Relaxed structures: Ag(111) on Ti-ended Ti3SiC2(0001) (312 MAX structure)

The metal film is strained to fit the substrate, and the learned potential PET-MAD placed it. DFT then relaxed the substrate's upper half and the film's two nearest planes, with the rest of the film rigid.

The substrate's slab alone (48 C, 24 Si and 72 Ti atoms), relaxed in r2SCAN+rVV10:
144
Lattice="9.1846 5.3027 0 -9.1846 5.3027 0 0 0 36.2947" pbc="T T F"
Si -1.532 2.65 5.5
Si 1.529 2.65 5.5
Si 4.591 2.65 5.5
Si -6.125 5.301 5.5
Si -3.063 5.301 5.5
Si -0.002 5.301 5.5
Si 3.06 5.301 5.5
Si 6.122 5.301 5.5
Si 9.183 5.301 5.5
Si -1.532 7.952 5.5
Si 1.529 7.952 5.5
Si 4.591 7.952 5.5
Ti -1.531 0.884 7.644
Ti 1.53 0.884 7.644
Ti -6.123 3.535 7.644
Ti -3.062 3.535 7.644
Ti 0 3.535 7.644
Ti 3.061 3.535 7.644
Ti 6.123 3.535 7.644
Ti -4.593 6.186 7.644
Ti -1.531 6.186 7.644
Ti 1.53 6.186 7.644
Ti 4.592 6.186 7.644
Ti 0 8.838 7.644
C -3.062 1.767 8.748
C 0 1.767 8.748
C 3.061 1.767 8.748
C -7.654 4.419 8.748
C -4.592 4.419 8.748
C -1.531 4.419 8.748
C 1.531 4.419 8.748
C 4.592 4.419 8.748
C 7.654 4.419 8.748
C -3.062 7.07 8.748
C 0 7.07 8.748
C 3.061 7.07 8.748
Ti 0 0 10.032
Ti -4.592 2.651 10.032
Ti -1.531 2.651 10.032
Ti 1.531 2.651 10.032
Ti 4.592 2.651 10.032
Ti -6.123 5.303 10.032
Ti -3.061 5.303 10.032
Ti 0 5.303 10.032
Ti 3.062 5.303 10.032
Ti 6.123 5.303 10.032
Ti -1.531 7.954 10.032
Ti 1.531 7.954 10.032
C -1.531 0.884 11.312
C 1.531 0.884 11.312
C -6.123 3.535 11.312
C -3.062 3.535 11.312
C 0 3.535 11.312
C 3.062 3.535 11.312
C 6.123 3.535 11.312
C -4.592 6.186 11.312
C -1.531 6.186 11.312
C 1.531 6.186 11.312
C 4.592 6.186 11.312
C 0 8.838 11.312
Ti -3.061 1.768 12.421
Ti 0 1.768 12.421
Ti 3.062 1.768 12.421
Ti -7.654 4.419 12.421
Ti -4.592 4.419 12.421
Ti -1.531 4.419 12.421
Ti 1.531 4.419 12.421
Ti 4.592 4.419 12.421
Ti 7.654 4.419 12.421
Ti -3.061 7.07 12.421
Ti 0 7.07 12.421
Ti 3.062 7.07 12.421
Si 0 0 14.446
Si -4.592 2.651 14.446
Si -1.531 2.651 14.446
Si 1.531 2.651 14.446
Si 4.592 2.651 14.446
Si -6.123 5.303 14.446
Si -3.061 5.303 14.446
Si 0 5.303 14.446
Si 3.061 5.303 14.446
Si 6.123 5.303 14.446
Si -1.531 7.954 14.446
Si 1.531 7.954 14.446
Ti -3.061 1.767 16.487
Ti 0 1.767 16.487
Ti 3.062 1.767 16.487
Ti -7.654 4.418 16.487
Ti -4.592 4.418 16.487
Ti -1.531 4.418 16.487
Ti 1.531 4.418 16.487
Ti 4.592 4.418 16.487
Ti 7.654 4.418 16.487
Ti -3.061 7.07 16.487
Ti 0 7.07 16.487
Ti 3.062 7.07 16.487
C -1.53 0.883 17.59
C 1.531 0.883 17.59
C -6.123 3.534 17.59
C -3.061 3.534 17.59
C 0 3.534 17.59
C 3.062 3.534 17.59
C 6.123 3.534 17.59
C -4.592 6.186 17.59
C -1.53 6.186 17.59
C 1.531 6.186 17.59
C 4.593 6.186 17.59
C 0 8.837 17.59
Ti -4.591 2.651 18.853
Ti -1.53 2.651 18.853
Ti 1.532 2.651 18.853
Ti -9.184 5.302 18.853
Ti -6.122 5.302 18.853
Ti -3.061 5.302 18.853
Ti 0.001 5.302 18.853
Ti 3.062 5.302 18.853
Ti 6.124 5.302 18.853
Ti -4.591 7.953 18.853
Ti -1.53 7.953 18.853
Ti 1.532 7.953 18.853
C -3.061 1.767 20.187
C 0.001 1.767 20.187
C -7.653 4.418 20.187
C -4.591 4.418 20.187
C -1.53 4.418 20.187
C 1.532 4.418 20.187
C 4.593 4.418 20.187
C -6.122 7.069 20.187
C -3.061 7.069 20.187
C 0.001 7.069 20.187
C 3.062 7.069 20.187
C -1.53 9.721 20.187
Ti -1.53 0.883 21.218
Ti -6.122 3.534 21.218
Ti -3.06 3.534 21.218
Ti 0.001 3.534 21.218
Ti 3.063 3.534 21.218
Ti -7.653 6.186 21.218
Ti -4.591 6.186 21.218
Ti -1.53 6.186 21.218
Ti 1.532 6.185 21.218
Ti 4.593 6.186 21.218
Ti -3.06 8.837 21.218
Ti 0.001 8.837 21.218

The strained film alone (52 Ag atoms), relaxed in r2SCAN+rVV10:
52
Lattice="9.1846 5.3027 0 -9.1846 5.3027 0 0 0 36.2947" pbc="T T F"
Ag 2.29 1.721 23.594
Ag -0.536 2.537 23.593
Ag -3.362 3.353 23.594
Ag 4.409 3.761 23.594
Ag -6.188 4.169 23.594
Ag 1.583 4.577 23.594
Ag -1.243 5.392 23.594
Ag 6.529 5.8 23.594
Ag -4.069 6.208 23.594
Ag 3.703 6.616 23.594
Ag 0.877 7.432 23.594
Ag -1.949 8.248 23.594
Ag 0.17 10.287 23.594
Ag -1.007 0.905 25.898
Ag 1.113 2.945 25.898
Ag -1.713 3.761 25.898
Ag 6.058 4.168 25.898
Ag -4.539 4.576 25.898
Ag 3.233 4.984 25.898
Ag -7.365 5.392 25.898
Ag 0.406 5.8 25.898
Ag -2.42 6.616 25.898
Ag 5.352 7.024 25.898
Ag -5.246 7.432 25.898
Ag 2.526 7.84 25.898
Ag -0.3 8.655 25.898
Ag 0.644 1.315 28.197
Ag -2.182 2.13 28.197
Ag -5.008 2.946 28.197
Ag 2.763 3.354 28.197
Ag -0.063 4.17 28.197
Ag 7.709 4.578 28.197
Ag -2.889 4.986 28.197
Ag 4.883 5.394 28.197
Ag -5.715 5.802 28.197
Ag 2.057 6.209 28.197
Ag -0.769 7.025 28.197
Ag -3.595 7.841 28.197
Ag 1.35 9.065 28.197
Ag 2.292 1.723 30.55
Ag -0.534 2.538 30.55
Ag -3.36 3.354 30.55
Ag 4.412 3.762 30.55
Ag -6.186 4.17 30.55
Ag 1.586 4.578 30.55
Ag -1.24 5.394 30.55
Ag 6.531 5.802 30.55
Ag -4.066 6.209 30.55
Ag 3.705 6.617 30.55
Ag 0.879 7.433 30.55
Ag -1.947 8.249 30.55
Ag 0.173 10.289 30.55
